Relaxed structures: Cmcm YSi(010) on P42/mnm GeO2(100)

3 cells of YSi(010) on 4 of GeO2(100), with [100] along [010]; the film is strained by +2.9% and −0.1% in the plane and −0.3% along its normal. The learned potential PET-MAD placed the film on the substrate, for up to three pairs of terminations. DFT then relaxed up to 6 Å on each side of the interface, with the rest of the substrate held and the rest of the film rigid, and the same atoms of each slab alone.

The interface (32 Ge, 64 O, 18 Si and 18 Y atoms), relaxed in r2SCAN+rVV10:
132
Lattice="0 4.3996 0 -11.5011 0 0 0 0 46.08" pbc="T T F"
O -8.627 1.603 6.608
O -5.751 1.603 6.608
O -2.876 1.603 6.608
O -0.001 1.603 6.608
Ge -10.064 2.125 7.58
Ge -7.189 2.125 7.58
Ge -4.314 2.125 7.58
Ge -1.438 2.125 7.58
O -8.626 3.203 8.351
O -5.75 3.203 8.351
O -2.875 3.203 8.351
O 0 3.203 8.351
O -10.064 0.923 8.965
O -7.188 0.923 8.965
O -4.313 0.923 8.965
O -1.438 0.923 8.965
Ge -8.626 0.002 9.779
Ge -5.75 0.002 9.779
Ge -2.875 0.002 9.779
Ge 0 0.002 9.779
O -10.063 3.545 10.623
O -7.188 3.545 10.623
O -4.312 3.545 10.623
O -1.437 3.545 10.623
O -8.626 1.345 11.13
O -5.751 1.345 11.13
O -2.875 1.345 11.13
O 0 1.345 11.13
Ge -10.063 2.2 11.981
Ge -7.188 2.2 11.981
Ge -4.313 2.2 11.981
Ge -1.438 2.2 11.981
O -8.626 3.055 12.837
O -5.751 3.055 12.837
O -2.875 3.055 12.837
O 0 3.055 12.837
O -10.063 0.856 13.325
O -7.188 0.856 13.325
O -4.313 0.856 13.325
O -1.438 0.856 13.325
Ge -8.626 0 14.181
Ge -5.751 0 14.181
Ge -2.875 0 14.181
Ge 0 0 14.181
O -10.063 3.544 15.037
O -7.188 3.544 15.037
O -4.313 3.544 15.037
O -1.438 3.544 15.037
O -8.626 1.344 15.525
O -5.751 1.344 15.525
O -2.875 1.344 15.525
O 0 1.344 15.525
Ge -10.063 2.2 16.381
Ge -7.188 2.2 16.381
Ge -4.313 2.2 16.381
Ge -1.438 2.2 16.381
O -8.626 3.055 17.237
O -5.751 3.055 17.237
O -2.875 3.055 17.237
O 0 3.055 17.237
O -10.063 0.856 17.725
O -7.188 0.856 17.725
O -4.313 0.856 17.725
O -1.438 0.856 17.725
Ge -8.626 0 18.581
Ge -5.751 0 18.581
Ge -2.875 0 18.581
Ge 0 0 18.581
O -7.193 3.543 19.442
O -4.308 3.544 19.442
O -10.075 3.546 19.464
O -1.426 3.545 19.462
O -8.628 1.335 19.972
O -5.749 1.331 19.973
O -2.872 1.335 19.971
O 0 1.315 19.954
Ge -10.067 2.205 20.777
Ge -7.193 2.219 20.782
Ge -4.306 2.219 20.782
Ge -1.434 2.205 20.777
O -8.634 3.145 21.626
O -5.749 3.138 21.596
O -2.866 3.145 21.628
O 0 2.932 21.795
O -10.01 1.023 22.296
O -7.194 1.028 22.251
O -4.307 1.028 22.251
O -1.491 1.024 22.297
Ge -5.75 4.389 22.902
Ge -8.661 4.349 22.983
Ge -2.84 4.35 22.983
Ge 0.001 1.703 23.325
O -7.11 3.766 23.919
O -4.391 3.766 23.919
O -9.616 3.855 24.391
O -1.884 3.856 24.391
Y 0 3.74 25.791
Y -7.847 3.699 26.025
Y -3.654 3.699 26.025
Si -5.751 1.508 26.843
Si -9.641 1.534 26.976
Si -1.86 1.534 26.976
Si -7.665 1.528 28.449
Si -3.836 1.527 28.449
Si 0 1.54 28.547
Y -9.603 3.733 29.112
Y -5.75 3.724 29.071
Y -1.898 3.733 29.112
Y -7.667 1.532 31.434
Y -3.834 1.532 31.434
Y 0 1.532 31.434
Si -9.584 3.732 32.097
Si -5.75 3.732 32.097
Si -1.917 3.732 32.097
Si -7.667 3.732 33.702
Si -3.833 3.732 33.702
Si 0 3.732 33.702
Y -9.584 1.532 34.366
Y -5.751 1.532 34.366
Y -1.917 1.532 34.366
Y -7.67 3.732 36.667
Y -3.836 3.732 36.667
Y -0.002 3.732 36.667
Si -9.589 1.535 37.36
Si -5.755 1.535 37.36
Si -1.922 1.535 37.36
Si -7.673 1.537 38.939
Si -3.839 1.537 38.939
Si -0.006 1.537 38.939
Y -9.591 3.739 39.508
Y -5.758 3.739 39.508
Y -1.924 3.739 39.508

The strained slab of Cmcm YSi(010) alone (18 Si and 18 Y atoms), relaxed in r2SCAN+rVV10:
36
Lattice="0 4.3996 0 -11.5011 0 0 0 0 26.88" pbc="T T F"
Y -7.668 3.752 6.815
Y -3.835 3.752 6.815
Y -0.001 3.752 6.815
Si -9.585 1.552 7.367
Si -5.752 1.552 7.367
Si -1.918 1.552 7.367
Si -7.669 1.551 8.995
Si -3.835 1.551 8.995
Si -0.001 1.551 8.995
Y -9.585 3.751 9.654
Y -5.751 3.751 9.654
Y -1.918 3.751 9.654
Y -7.667 1.55 11.974
Y -3.833 1.55 11.974
Y 0.001 1.55 11.974
Si -9.584 3.75 12.638
Si -5.75 3.75 12.638
Si -1.916 3.75 12.638
Si -7.667 3.75 14.243
Si -3.833 3.75 14.243
Si 0.001 3.75 14.243
Y -9.584 1.55 14.907
Y -5.75 1.55 14.907
Y -1.916 1.55 14.907
Y -7.669 3.749 17.208
Y -3.836 3.749 17.208
Y -0.002 3.749 17.208
Si -9.588 1.553 17.901
Si -5.755 1.553 17.901
Si -1.921 1.553 17.901
Si -7.673 1.554 19.48
Si -3.839 1.554 19.48
Si -0.005 1.554 19.48
Y -9.591 3.756 20.049
Y -5.757 3.756 20.049
Y -1.923 3.756 20.049
